Relaxed point defects in SbBi3S6 (P21/m)

Each is one defect in a periodic cell, named by the atoms that it adds and removes. Nearby atoms may have rearranged, and its site needn't be the most stable one. Unless it was free, the lattice is the bulk crystal's, which may come from another functional.

One interstitial S atom (Bi18S37Sb6, charge -1, atomic moments summing to 0.7 μB), loosely relaxed in r2SCAN+rVV10:
61
Lattice="0.0498 0 11.1013 11.3398 0 0.1125 0 11.8833 0" pbc="T T T"
Bi 2.079 2.987 0.189
Bi 1.825 10.888 0.348
Bi 1.82 6.924 0.352
S 7.024 6.994 0.724
S 7.027 10.852 0.728
S 7.005 2.991 0.814
S 11.064 2.976 1.274
S 10.771 6.896 1.532
S 10.779 10.897 1.546
Bi 5.652 1.012 2.01
Bi 5.665 4.986 2.039
Bi 5.684 8.927 1.956
S 2.551 1.01 2.079
S 2.485 4.907 2.106
S 2.442 8.892 2.147
S 9.348 2.66 3.312
S 7.868 0.667 3.603
S 7.94 5.286 3.578
S 7.949 8.924 3.561
Bi 0.237 0.997 3.708
Bi 0.136 4.862 3.667
Bi 0.187 8.889 3.699
S 5.224 3.004 4.121
S 5.01 7.016 4.326
S 5.041 10.845 4.373
S 1.493 2.979 4.935
S 1.414 6.903 4.921
S 1.496 10.786 4.982
Sb 7.586 3.106 5.051
Sb 7.332 7.048 5.231
Sb 7.353 10.763 5.303
Sb 3.853 9.022 6.087
S 10.007 0.905 6.235
Sb 3.996 1.036 6.187
Sb 3.946 5.05 6.158
S 9.967 4.902 6.254
S 9.933 8.883 6.267
S 6.278 1.009 7.11
S 6.241 5.008 7.068
S 6.135 8.934 7.098
Bi 11.213 2.923 7.522
Bi 11.207 6.914 7.54
Bi 11.237 10.833 7.54
S 3.393 3.007 7.808
S 3.308 6.914 7.787
S 3.339 10.985 7.791
S 8.95 2.941 9.049
S 8.931 6.921 9.059
S 8.949 10.89 9.075
Bi 5.746 3.005 9.221
Bi 5.667 6.976 9.251
Bi 5.727 10.903 9.256
S 0.665 0.942 9.597
S 0.667 4.966 9.556
S 0.62 8.883 9.661
S 4.441 1.023 10.477
S 4.411 5 10.506
S 4.305 8.954 10.51
Bi 9.67 4.918 10.835
Bi 9.667 0.988 10.875
Bi 9.575 8.89 10.866

One interstitial S atom (Bi18S37Sb6, charge -3, atomic moments summing to 0.6 μB), loosely relaxed in r2SCAN+rVV10:
61
Lattice="0.0498 0 11.1013 11.3398 0 0.1125 0 11.8833 0" pbc="T T T"
Bi 1.899 3.048 0.308
Bi 1.873 6.993 0.318
Bi 1.839 10.943 0.384
S 7.018 3.22 1.006
S 6.932 6.74 1.025
S 10.778 3.048 1.585
S 10.762 6.964 1.598
S 10.779 10.959 1.556
Bi 5.677 0.832 1.881
Bi 5.691 9.068 1.902
Bi 5.428 4.937 2.08
S 2.425 1.061 2.175
S 2.377 5.001 2.209
S 2.396 8.943 2.187
S 8.005 9.075 3.422
S 7.986 0.909 3.482
S 7.917 4.908 3.636
Bi 0.123 5.028 3.622
Bi 0.155 1.072 3.655
Bi 0.12 8.975 3.657
S 5.096 2.838 4.344
S 5.108 7.086 4.31
S 5.055 10.911 4.434
S 1.449 10.964 4.819
S 1.437 3.054 4.916
S 1.418 7.012 4.913
Sb 7.423 10.866 5.117
Sb 7.384 2.931 5.225
Sb 7.359 6.816 5.244
Sb 3.948 1.105 6.161
Sb 3.96 4.996 6.218
Sb 3.939 8.895 6.169
S 10.047 1.022 6.322
S 9.977 4.97 6.314
S 10.019 8.924 6.325
S 6.352 4.997 6.96
S 6.213 0.997 7.173
S 6.211 8.926 7.19
Bi 0.089 10.911 7.408
Bi 11.329 3.009 7.512
Bi 11.293 6.944 7.515
S 3.199 10.888 7.717
S 3.437 3.108 7.821
S 3.401 6.867 7.83
S 9.234 10.946 8.993
S 9.015 3.066 9.083
S 9.005 6.951 9.094
Bi 5.533 10.934 9.152
S 0.91 1.06 9.514
Bi 5.877 7.125 9.601
S 0.882 8.929 9.55
Bi 5.948 2.835 9.665
S 0.655 4.997 9.691
S 4.124 1.148 10.56
S 4.092 8.795 10.588
Bi 9.817 1.059 10.749
S 4.324 4.926 10.664
S 7.1 9.351 10.733
S 7.166 0.528 10.781
Bi 9.78 8.958 10.759
Bi 9.613 4.989 10.934

Bi in place of one S atom (Bi19S35Sb6, charge +1), loosely relaxed in r2SCAN+rVV10:
60
Lattice="0.0498 0 11.1013 11.3398 0 0.1125 0 11.8833 0" pbc="T T T"
Bi 1.814 2.984 0.261
Bi 1.852 6.917 0.325
Bi 1.804 10.837 0.296
S 7.057 2.976 0.696
S 7.003 6.919 0.721
S 7.009 10.834 0.738
S 10.795 2.974 1.529
S 10.741 6.821 1.546
S 10.807 10.888 1.631
Bi 5.668 4.93 1.926
Bi 5.776 0.988 1.962
Bi 5.631 8.894 1.958
S 2.459 0.988 2.098
S 2.455 4.928 2.126
S 2.428 8.881 2.173
Bi 0.243 1.035 3.417
S 8.006 4.978 3.442
S 8.047 0.997 3.495
S 7.969 8.898 3.465
Bi 0.201 5.011 3.627
Bi 0.182 8.962 3.73
S 5.032 2.972 4.158
S 5.094 6.915 4.232
S 5.06 10.901 4.177
S 1.536 3.007 4.81
S 1.442 6.949 4.957
S 1.301 10.983 4.975
Sb 7.336 3.048 5.053
Sb 7.412 6.945 5.106
Sb 7.346 10.831 5.102
Sb 3.908 0.995 6.056
Sb 3.961 5 6.069
Sb 3.92 8.91 6.07
S 9.973 4.973 6.297
S 9.918 8.918 6.303
Bi 9.476 1.244 6.709
S 6.24 8.928 6.946
S 6.204 0.983 6.973
S 6.263 4.941 6.99
Bi 0.307 3.175 7.168
Bi 11.184 6.959 7.509
S 3.382 2.959 7.714
S 3.372 6.949 7.733
Bi 11.256 10.838 7.652
S 3.346 10.893 7.722
S 8.853 2.613 8.905
S 8.936 6.947 9.12
Bi 5.721 2.94 9.211
Bi 5.687 6.932 9.229
S 8.948 10.786 9.158
Bi 5.642 10.901 9.217
S 0.631 0.951 9.703
S 0.648 4.978 9.702
S 0.595 8.87 9.796
S 4.366 0.998 10.494
S 4.358 4.975 10.461
S 4.33 8.916 10.472
Bi 9.582 0.921 10.882
Bi 9.661 5.057 10.941
Bi 9.534 8.879 10.947

Bi in place of one S atom (Bi19S35Sb6, charge +3), loosely relaxed in r2SCAN+rVV10:
60
Lattice="0.0498 0 11.1013 11.3398 0 0.1125 0 11.8833 0" pbc="T T T"
Bi 1.85 3.018 0.313
Bi 1.923 6.907 0.364
Bi 1.857 10.861 0.359
S 7.052 2.981 0.679
S 7.059 6.911 0.697
S 7.084 10.831 0.651
S 10.705 6.951 1.4
S 10.781 3.005 1.504
S 10.782 10.882 1.533
Bi 5.83 0.967 1.938
Bi 5.677 4.933 1.908
Bi 5.715 8.899 1.92
S 2.432 1.001 2.132
S 2.42 4.965 2.155
S 2.424 8.895 2.172
Bi 0.186 1.017 3.417
S 8.079 0.978 3.5
S 7.991 4.966 3.49
S 8.015 8.903 3.498
Bi 0.108 4.972 3.766
Bi 0.141 8.948 3.766
S 5.043 2.949 4.132
S 5.11 6.937 4.233
S 5.058 10.904 4.164
S 1.395 2.97 4.885
S 1.439 6.939 4.917
S 1.317 10.99 4.926
Sb 7.307 3.062 5.049
Sb 7.335 10.814 5.07
Sb 7.403 6.936 5.172
Sb 3.817 0.967 6.021
Sb 3.928 4.986 6.029
Sb 3.936 8.84 6
S 10.03 4.839 6.326
S 10.076 8.952 6.357
S 6.081 0.982 7.008
Bi 9.091 1.088 7.046
S 6.234 4.913 6.95
S 6.227 8.928 6.952
Bi 0.253 2.978 7.447
Bi 11.249 6.89 7.511
Bi 0.244 10.799 7.588
S 3.295 2.978 7.693
S 3.374 6.922 7.698
S 3.272 10.864 7.689
S 8.979 11.084 8.896
S 8.901 2.86 8.961
S 8.964 6.934 9.042
Bi 5.628 2.951 9.214
Bi 5.691 6.941 9.208
Bi 5.609 10.903 9.235
S 0.664 8.92 9.629
S 0.672 0.991 9.708
S 0.68 4.966 9.654
S 4.339 0.991 10.517
S 4.339 5.001 10.471
S 4.334 8.883 10.48
Bi 9.656 5.06 10.88
Bi 9.645 8.81 10.882
Bi 9.648 1.007 10.96

Bi in place of one S atom (Bi19S35Sb6, charge +5), loosely relaxed in r2SCAN+rVV10:
60
Lattice="0.0498 0 11.1013 11.3398 0 0.1125 0 11.8833 0" pbc="T T T"
Bi 1.707 2.996 0.132
Bi 1.858 7.079 0.221
Bi 1.837 10.815 0.238
S 7.117 2.94 0.706
S 7.109 6.875 0.753
S 7.092 10.89 0.767
S 10.776 2.989 1.531
S 10.863 6.955 1.524
S 10.85 10.938 1.556
Bi 5.766 0.947 1.802
Bi 5.787 4.96 1.808
S 2.508 8.938 2.098
Bi 5.743 8.894 2.118
S 2.441 1.075 2.204
S 2.411 4.915 2.176
S 8.06 8.84 3.498
Bi 0.021 0.935 3.578
S 7.971 1.049 3.611
S 7.914 4.754 3.632
Bi 3.379 3.007 3.653
Bi 11.351 5.084 3.7
Bi 0.237 8.956 3.651
S 5.157 10.815 4.246
S 5.123 6.936 4.286
S 1.426 6.924 4.897
S 1.416 10.986 4.913
S 1.242 3.037 4.967
Sb 7.46 6.791 5.176
Sb 7.479 10.744 5.161
Sb 7.936 2.773 5.451
Sb 4.08 8.907 5.916
S 9.969 8.902 6.247
Sb 4.002 0.996 6.295
S 9.971 1.074 6.27
S 9.967 4.893 6.276
Sb 3.993 4.998 6.286
S 6.341 1.021 7.025
S 6.324 4.887 7.017
S 6.295 8.91 7.007
Bi 11.23 6.918 7.424
Bi 11.212 10.875 7.457
S 3.398 6.871 7.747
S 3.403 10.994 7.732
Bi 11.19 2.987 7.787
S 3.337 2.964 7.856
S 8.944 2.997 9.111
S 8.983 6.976 9.074
S 8.97 10.899 9.071
Bi 5.767 6.928 9.229
Bi 5.759 10.86 9.23
Bi 5.725 2.968 9.275
S 0.637 0.989 9.651
S 0.649 4.985 9.653
S 0.72 8.963 9.676
S 4.408 8.906 10.437
S 4.412 0.98 10.522
S 4.398 4.969 10.516
Bi 9.586 8.934 10.816
Bi 9.599 0.984 10.902
Bi 9.606 5.019 10.907

Bi in place of one S atom (Bi19S35Sb6, charge +7), relaxed in r2SCAN+rVV10:
60
Lattice="0.0498 0 11.1013 11.3398 0 0.1125 0 11.8833 0" pbc="T T T"
Bi 1.864 3.078 0.37
Bi 1.836 10.945 0.404
Bi 1.98 6.996 0.51
S 7.023 2.917 0.681
S 7.083 6.923 0.669
S 7.077 10.843 0.692
S 10.812 3.06 1.543
S 10.748 6.98 1.493
Bi 5.607 0.944 1.645
S 10.776 10.967 1.571
Bi 5.524 4.922 1.719
Bi 5.671 8.875 1.865
S 2.497 1.063 2.155
S 2.497 5.003 2.199
S 2.519 8.978 2.204
S 8.085 5.127 3.293
Bi 0.239 1.181 3.454
S 8.058 8.864 3.467
Bi 0.126 4.997 3.839
Bi 0.226 9.027 3.821
S 4.936 2.894 3.855
S 5.098 10.873 4.142
S 5.188 6.877 4.169
S 8.529 1.623 4.33
Sb 7.088 3.418 4.627
S 1.483 7.02 4.938
S 1.396 3.021 4.985
Sb 7.51 6.944 5.085
S 1.372 11.162 5.065
Sb 7.282 10.493 5.221
Sb 3.632 0.415 5.797
Sb 3.948 8.467 5.843
Sb 3.9 4.68 5.973
S 10.035 4.964 6.348
S 10.074 9.04 6.333
S 6.436 4.579 6.672
S 6.298 8.849 6.861
S 6.203 0.921 7.174
Bi 8.736 0.961 7.155
Bi 11.233 6.989 7.526
S 3.591 6.677 7.589
S 3.316 2.92 7.674
Bi 0.197 3.22 7.704
S 3.362 10.679 7.666
Bi 0.19 10.732 7.831
S 8.969 2.905 8.904
Bi 5.564 2.907 9.142
S 8.996 7.021 9.09
S 9.023 10.954 9.07
Bi 5.651 10.818 9.188
Bi 5.825 6.898 9.332
S 0.648 4.999 9.63
S 0.665 1.05 9.705
S 0.654 8.951 9.707
S 4.287 0.922 10.404
S 4.312 5.015 10.418
S 4.358 8.76 10.446
Bi 9.618 5.169 10.928
Bi 9.65 1.054 10.983
Bi 9.596 8.894 10.995

Bi in place of one S atom (Bi19S35Sb6, charge -1), loosely relaxed in r2SCAN+rVV10:
60
Lattice="0.0498 0 11.1013 11.3398 0 0.1125 0 11.8833 0" pbc="T T T"
Bi 1.813 2.963 0.333
Bi 1.803 6.956 0.3
Bi 1.78 10.858 0.304
S 7.052 2.95 0.706
S 7.136 7.036 0.665
S 7.133 10.744 0.666
S 10.777 2.971 1.54
S 10.766 6.943 1.527
S 10.755 10.88 1.534
Bi 5.746 0.947 1.932
Bi 5.756 4.982 1.936
Bi 5.736 8.901 1.956
S 2.407 0.957 2.111
S 2.431 4.97 2.105
S 2.438 8.907 2.128
S 8.047 0.957 3.454
S 8.049 4.973 3.455
S 8.026 8.91 3.519
Bi 0.153 0.981 3.644
Bi 0.168 4.993 3.65
Bi 0.197 8.922 3.666
Bi 4.644 2.977 4.01
S 5.102 6.911 4.245
S 5.094 10.913 4.244
S 1.357 2.988 4.911
S 1.455 6.953 4.919
S 1.441 10.91 4.917
Sb 7.418 2.961 5.059
Sb 7.405 6.912 5.134
Sb 7.4 10.891 5.127
Sb 3.887 0.974 6.159
Sb 3.901 5.002 6.161
Sb 3.943 8.928 6.159
S 9.943 0.933 6.278
S 9.952 4.962 6.271
S 9.965 8.889 6.284
S 6.213 0.988 7.023
S 6.227 4.974 7.022
S 6.284 8.916 6.991
Bi 11.141 2.949 7.522
Bi 11.222 6.919 7.545
Bi 11.214 10.87 7.537
S 3.327 2.987 7.785
S 3.36 7.053 7.844
S 3.363 10.783 7.841
S 8.958 6.925 9.045
S 8.954 10.896 9.049
S 8.92 2.974 9.066
Bi 5.681 2.985 9.2
Bi 5.707 6.974 9.25
Bi 5.708 10.887 9.254
S 0.623 0.998 9.648
S 0.628 4.938 9.645
S 0.612 8.899 9.64
S 4.372 1.015 10.482
S 4.385 4.997 10.463
S 4.37 8.944 10.567
Bi 9.589 0.978 10.861
Bi 9.601 4.961 10.861
Bi 9.528 8.906 10.871

Bi in place of one S atom (Bi19S35Sb6, charge +2, atomic moments summing to 0.7 μB), loosely relaxed in r2SCAN+rVV10:
60
Lattice="0.0498 0 11.1013 11.3398 0 0.1125 0 11.8833 0" pbc="T T T"
Bi 1.823 2.992 0.264
Bi 1.83 10.855 0.323
Bi 1.873 6.903 0.351
S 7.052 2.974 0.7
S 7.035 6.909 0.717
S 7.049 10.829 0.707
S 10.791 2.994 1.513
S 10.722 6.895 1.476
S 10.793 10.889 1.577
Bi 5.673 4.931 1.922
Bi 5.801 0.971 1.956
Bi 5.678 8.891 1.954
S 2.441 0.998 2.105
S 2.439 4.952 2.135
S 2.424 8.895 2.168
Bi 0.205 1.028 3.407
S 8.072 0.991 3.51
S 8.004 4.962 3.471
S 7.995 8.894 3.491
Bi 0.157 5.009 3.663
Bi 0.165 8.968 3.74
S 5.044 2.954 4.159
S 5.104 6.918 4.236
S 5.064 10.895 4.171
S 1.473 2.997 4.824
S 1.436 6.954 4.93
S 1.302 11 4.95
Sb 7.336 3.039 5.052
Sb 7.407 6.935 5.141
Sb 7.336 10.814 5.107
Sb 3.872 0.986 6.045
Sb 3.919 8.879 6.048
Sb 3.954 4.984 6.058
S 10 4.909 6.299
S 10.001 8.937 6.337
Bi 9.291 1.182 6.888
S 6.233 8.923 6.949
S 6.152 0.97 6.992
S 6.256 4.919 6.98
Bi 0.292 3.087 7.245
Bi 11.22 6.915 7.507
Bi 0.086 10.787 7.577
S 3.346 2.96 7.707
S 3.374 6.933 7.72
S 3.31 10.874 7.715
S 8.828 2.728 8.957
S 8.978 10.925 9.04
S 8.944 6.947 9.072
Bi 5.697 2.938 9.223
Bi 5.687 6.932 9.234
Bi 5.625 10.892 9.23
S 0.639 0.984 9.698
S 0.655 4.98 9.674
S 0.619 8.916 9.681
S 4.359 0.983 10.513
S 4.353 4.982 10.472
S 4.335 8.899 10.485
Bi 9.604 0.961 10.925
Bi 9.653 5.075 10.913
Bi 9.562 8.899 10.86

Bi in place of one S atom (Bi19S35Sb6, charge +4, atomic moments summing to 0.6 μB), loosely relaxed in r2SCAN+rVV10:
60
Lattice="0.0498 0 11.1013 11.3398 0 0.1125 0 11.8833 0" pbc="T T T"
Bi 1.859 2.993 0.321
Bi 1.952 6.921 0.405
Bi 1.862 10.88 0.354
S 7.051 2.992 0.667
S 7.067 6.913 0.684
S 7.081 10.83 0.651
S 10.713 6.933 1.382
S 10.783 3.005 1.496
S 10.786 10.88 1.523
Bi 5.678 4.946 1.901
Bi 5.711 8.896 1.901
Bi 5.838 0.973 1.951
S 2.437 0.999 2.14
S 2.421 4.959 2.155
S 2.431 8.892 2.164
Bi 0.177 1.014 3.411
S 8.1 0.982 3.477
S 8.008 4.977 3.474
S 8.029 8.889 3.48
Bi 0.117 4.961 3.772
Bi 0.141 8.959 3.776
S 5.068 2.95 4.133
S 5.112 6.934 4.227
S 5.076 10.91 4.161
S 1.382 2.95 4.901
S 1.444 6.948 4.907
S 1.321 11.004 4.937
Sb 7.34 3.093 5.011
Sb 7.36 10.776 5.024
Sb 7.395 6.931 5.189
Sb 3.824 0.963 6.009
Sb 3.932 4.999 6.01
Sb 3.939 8.845 5.998
S 10.052 4.855 6.339
S 10.071 8.955 6.351
S 6.235 4.912 6.937
S 6.237 8.932 6.938
S 6.108 0.99 7.08
Bi 8.927 1.061 7.099
Bi 0.283 3.059 7.51
Bi 11.26 6.907 7.501
Bi 0.243 10.742 7.614
S 3.273 2.976 7.681
S 3.375 6.925 7.686
S 3.28 10.87 7.683
S 8.969 11.062 8.909
S 8.898 2.852 8.958
S 8.967 6.935 9.033
Bi 5.69 6.942 9.19
Bi 5.617 2.97 9.258
Bi 5.608 10.901 9.258
S 0.654 4.909 9.589
S 0.65 8.935 9.613
S 0.654 0.988 9.696
S 4.337 0.997 10.524
S 4.323 5.02 10.477
S 4.327 8.873 10.478
Bi 9.627 5.063 10.874
Bi 9.617 8.791 10.892
Bi 9.653 1.002 11.003

Bi in place of one S atom (Bi19S35Sb6, charge +6, atomic moments summing to 0.7 μB), relaxed in r2SCAN+rVV10:
60
Lattice="0.0498 0 11.1013 11.3398 0 0.1125 0 11.8833 0" pbc="T T T"
Bi 1.891 3.071 0.377
Bi 1.89 10.953 0.404
Bi 2.005 6.984 0.504
S 7.04 2.976 0.61
S 7.097 6.906 0.69
S 7.118 10.834 0.658
S 10.806 3.053 1.509
S 10.737 6.986 1.452
S 10.802 10.943 1.542
Bi 5.625 4.912 1.831
Bi 5.827 0.983 1.864
Bi 5.726 8.869 1.861
S 2.461 1.059 2.17
S 2.457 5.003 2.21
S 2.52 8.961 2.207
Bi 0.184 1.126 3.42
S 8.058 4.938 3.395
S 8.108 1.071 3.509
S 8.066 8.884 3.482
Bi 0.106 4.993 3.846
Bi 0.229 9.02 3.82
S 5.003 2.926 3.994
S 5.165 6.89 4.17
S 5.076 10.876 4.156
Sb 7.249 3.101 4.811
S 1.468 7.001 4.933
S 1.347 2.987 4.961
S 1.384 11.167 5.037
Sb 7.34 10.612 5.112
Sb 7.441 6.863 5.159
Sb 3.664 0.517 5.81
Sb 3.978 8.575 5.901
Sb 3.926 4.778 6.008
S 10.099 9.039 6.336
S 10.043 4.939 6.37
S 6.307 4.799 6.841
S 6.3 8.857 6.861
S 6.166 0.994 7.166
Bi 8.698 1.031 7.15
Bi 11.245 6.977 7.528
S 3.481 6.792 7.646
S 3.271 2.947 7.672
Bi 0.265 3.199 7.698
S 3.365 10.729 7.658
Bi 0.241 10.736 7.778
S 8.984 2.895 8.922
S 9.007 11.055 8.938
S 8.987 7.009 9.077
Bi 5.533 2.967 9.201
Bi 5.753 6.899 9.237
Bi 5.65 10.879 9.268
S 0.65 4.991 9.634
S 0.69 1.04 9.703
S 0.663 8.96 9.676
S 4.33 0.95 10.493
S 4.307 5.051 10.487
S 4.371 8.819 10.462
Bi 9.601 5.144 10.917
Bi 9.675 1.06 10.988
Bi 9.617 8.853 10.979

Sb in place of one Bi atom (Bi17S36Sb7, charge +2), relaxed in r2SCAN+rVV10:
60
Lattice="0.0498 0 11.1013 11.3398 0 0.1125 0 11.8833 0" pbc="T T T"
Bi 1.93 3.03 0.329
Bi 1.736 6.953 0.312
Bi 1.926 10.879 0.33
S 7.043 2.96 0.749
S 6.994 6.883 0.719
S 7.027 10.812 0.756
S 10.681 2.769 1.304
S 10.696 11.143 1.306
S 10.688 6.939 1.537
Bi 5.78 0.958 2.013
Bi 5.714 4.907 1.979
Bi 5.71 8.88 1.99
S 2.465 1.004 2.13
S 2.324 4.939 2.148
S 2.305 8.953 2.15
S 8.048 0.964 3.525
S 7.994 4.931 3.515
S 7.993 8.877 3.513
Bi 0.194 1.02 3.65
Bi 0.086 4.987 3.7
Bi 0.071 8.924 3.709
S 5.114 10.873 4.25
S 5.119 2.942 4.257
S 5.097 6.911 4.288
S 1.443 3.033 4.892
S 1.319 6.963 4.892
S 1.439 10.897 4.885
Sb 7.42 2.932 5.16
Sb 7.403 6.889 5.166
Sb 7.416 10.859 5.154
Sb 3.988 0.988 6.085
Sb 3.965 4.948 6.085
Sb 3.966 8.902 6.084
S 10.032 0.985 6.267
S 9.907 4.913 6.361
S 9.902 8.965 6.364
S 6.27 0.973 7.027
S 6.251 4.952 7.039
S 6.248 8.885 7.044
Bi 11.333 2.987 7.432
Bi 11.342 10.884 7.425
Bi 11.137 6.936 7.646
S 3.373 2.956 7.737
S 3.298 6.92 7.725
S 3.369 10.891 7.739
S 8.882 6.959 9.094
S 9.071 2.76 9.188
Bi 5.576 6.928 9.221
S 9.067 11.154 9.225
Bi 5.652 2.965 9.262
Bi 5.643 10.892 9.262
S 0.951 1.009 9.477
S 0.592 4.972 9.672
S 0.593 8.919 9.678
S 4.368 0.999 10.526
S 4.293 4.918 10.518
S 4.296 8.944 10.522
Sb 10.145 1.022 10.611
Bi 9.552 4.972 10.895
Bi 9.561 8.938 10.903

Sb in place of one Bi atom (Bi17S36Sb7, charge +4), loosely relaxed in r2SCAN+rVV10:
60
Lattice="0.0498 0 11.1013 11.3398 0 0.1125 0 11.8833 0" pbc="T T T"
Bi 1.84 3.112 0.254
Bi 1.869 7.002 0.309
Bi 1.837 10.891 0.262
S 6.868 10.917 0.674
S 6.992 6.887 0.81
S 6.898 2.767 0.872
Sb 5.412 0.932 1.302
S 10.812 6.994 1.514
S 10.892 2.977 1.573
S 10.888 11.021 1.6
Bi 5.538 4.916 2.044
Bi 5.591 8.881 1.992
S 2.463 5.029 2.106
S 2.499 8.935 2.104
S 3.175 0.956 2.198
S 7.97 4.822 3.398
S 8.07 8.759 3.438
S 6.707 0.605 3.482
Bi 0.265 9.001 3.623
Bi 0.217 5.02 3.674
Bi 0.096 1.056 3.94
S 5.115 6.842 4.157
S 5.444 11.047 4.247
S 4.89 3.102 4.321
Sb 7.489 6.72 4.947
S 1.498 10.989 4.935
S 1.473 3.063 4.969
S 1.44 7.023 4.957
Sb 7.167 3.019 5.265
Sb 7.721 10.284 5.403
Sb 3.879 4.866 5.954
Sb 3.901 0.976 6.125
S 9.865 1.019 6.217
Sb 3.927 8.83 6.167
S 9.934 4.99 6.27
S 9.97 8.956 6.268
S 6.262 4.886 6.898
S 6.359 8.813 6.947
S 6.244 1.034 7.022
Bi 11.204 6.922 7.529
Bi 11.128 3.022 7.583
Bi 11.186 10.954 7.606
S 3.36 2.964 7.736
S 3.399 10.837 7.736
S 3.447 7.071 7.779
Bi 5.747 3.009 9.024
S 8.911 3.014 9.116
Bi 5.785 10.817 9.086
S 8.939 10.956 9.076
S 8.999 6.987 9.162
Bi 5.748 6.916 9.45
S 0.642 1.038 9.644
S 0.646 4.944 9.666
S 0.643 9.028 9.676
S 4.364 0.957 10.168
S 4.358 4.963 10.458
S 4.397 8.929 10.519
Bi 9.632 1.045 10.902
Bi 9.625 5.025 10.943
Bi 9.63 8.957 10.918

Sb in place of one Bi atom (Bi17S36Sb7, charge -2), loosely relaxed in r2SCAN+rVV10:
60
Lattice="0.0498 0 11.1013 11.3398 0 0.1125 0 11.8833 0" pbc="T T T"
Bi 2.013 6.945 0.246
Bi 1.818 2.977 0.324
Bi 1.804 10.891 0.324
S 7.08 6.921 0.692
S 7.033 2.94 0.819
S 7.021 10.87 0.793
S 10.749 2.972 1.521
S 10.798 6.934 1.495
S 10.75 10.894 1.517
Bi 5.642 8.851 1.933
Bi 5.651 4.997 1.97
Bi 5.648 0.972 2.082
S 2.414 4.949 2.142
S 2.418 8.915 2.142
S 2.365 0.986 2.157
S 7.986 0.969 3.479
S 7.99 4.988 3.465
S 7.99 8.891 3.459
Bi 0.081 1.009 3.586
Bi 0.129 4.996 3.581
Bi 0.12 8.891 3.592
S 5.087 3.017 4.131
S 5.07 6.939 4.223
S 5.081 10.829 4.159
S 1.365 2.991 4.856
S 1.39 6.95 4.889
S 1.368 10.91 4.852
Sb 7.364 3.025 5.123
Sb 7.378 10.873 5.106
Sb 7.353 6.949 5.171
Sb 3.827 0.996 6.121
Sb 3.946 4.903 6.138
Sb 3.955 8.967 6.144
S 9.961 0.965 6.284
S 9.941 4.905 6.285
S 9.942 8.903 6.284
S 6.214 1.003 6.777
S 6.272 4.917 6.926
S 6.262 8.92 6.971
Bi 11.304 2.953 7.44
Bi 11.309 10.872 7.426
Bi 11.192 6.908 7.525
S 3.349 2.916 7.746
S 3.346 6.912 7.736
S 3.345 10.968 7.749
S 9.009 2.928 9.077
S 8.956 6.93 9.062
S 9.006 10.948 9.072
Bi 5.628 6.935 9.346
Bi 6.096 11.343 9.407
Bi 6.055 2.538 9.476
S 0.649 4.957 9.627
S 0.637 8.907 9.634
S 0.578 0.988 9.66
S 4.297 8.839 10.535
S 4.297 5.05 10.578
S 4.186 1.008 10.66
Sb 9.6 0.994 10.704
Bi 9.64 4.972 10.887
Bi 9.627 8.878 10.894

Sb in place of one Bi atom (Bi17S36Sb7, charge -4), loosely relaxed in r2SCAN+rVV10:
60
Lattice="0.0498 0 11.1013 11.3398 0 0.1125 0 11.8833 0" pbc="T T T"
Bi 1.793 6.967 0.299
Bi 1.946 10.842 0.296
Bi 1.867 2.968 0.412
S 7.115 10.781 0.607
S 7.186 2.961 0.708
S 7.098 6.92 0.829
S 10.763 2.98 1.538
S 10.729 6.936 1.527
S 10.773 10.904 1.51
Bi 5.247 1.345 1.697
Bi 5.186 4.455 1.888
Bi 5.746 8.97 1.903
S 2.342 0.954 2.177
S 2.32 4.979 2.184
S 2.368 8.904 2.171
S 8.068 1.037 3.521
S 8.035 4.875 3.506
S 8.026 8.941 3.487
Bi 0.081 8.977 3.616
Bi 11.288 0.973 3.771
Bi 11.285 4.971 3.789
S 5.078 6.965 4.177
S 5.1 10.917 4.247
S 5.156 2.876 4.391
S 1.338 2.988 4.818
S 1.331 6.963 4.85
S 1.379 10.927 4.871
Sb 7.522 2.97 5.122
Sb 7.356 6.933 5.099
Sb 7.362 10.979 5.189
Sb 4.003 8.802 6.038
Sb 4.01 0.963 6.123
Sb 3.852 4.926 6.106
S 9.995 8.908 6.344
S 10.054 0.976 6.352
S 10.046 4.934 6.383
S 6.207 5.031 6.85
S 6.275 8.868 6.965
S 6.286 0.92 7.056
Bi 0.134 2.965 7.357
Bi 0.074 6.963 7.414
Bi 11.335 10.844 7.545
S 3.323 3.015 7.716
S 3.294 6.879 7.705
S 3.341 10.836 7.741
S 9.103 2.918 9.057
S 9.047 6.984 9.056
S 9.056 10.979 9.072
Bi 5.632 10.808 9.325
Bi 6.276 3.474 9.35
Bi 6.174 6.561 9.524
S 0.65 1.005 9.687
S 0.645 4.958 9.669
S 0.619 8.924 9.683
S 4.297 0.976 10.399
S 4.222 4.97 10.532
S 4.26 8.964 10.61
Sb 9.693 0.97 10.772
Bi 9.561 4.978 10.845
Bi 9.451 8.989 10.948
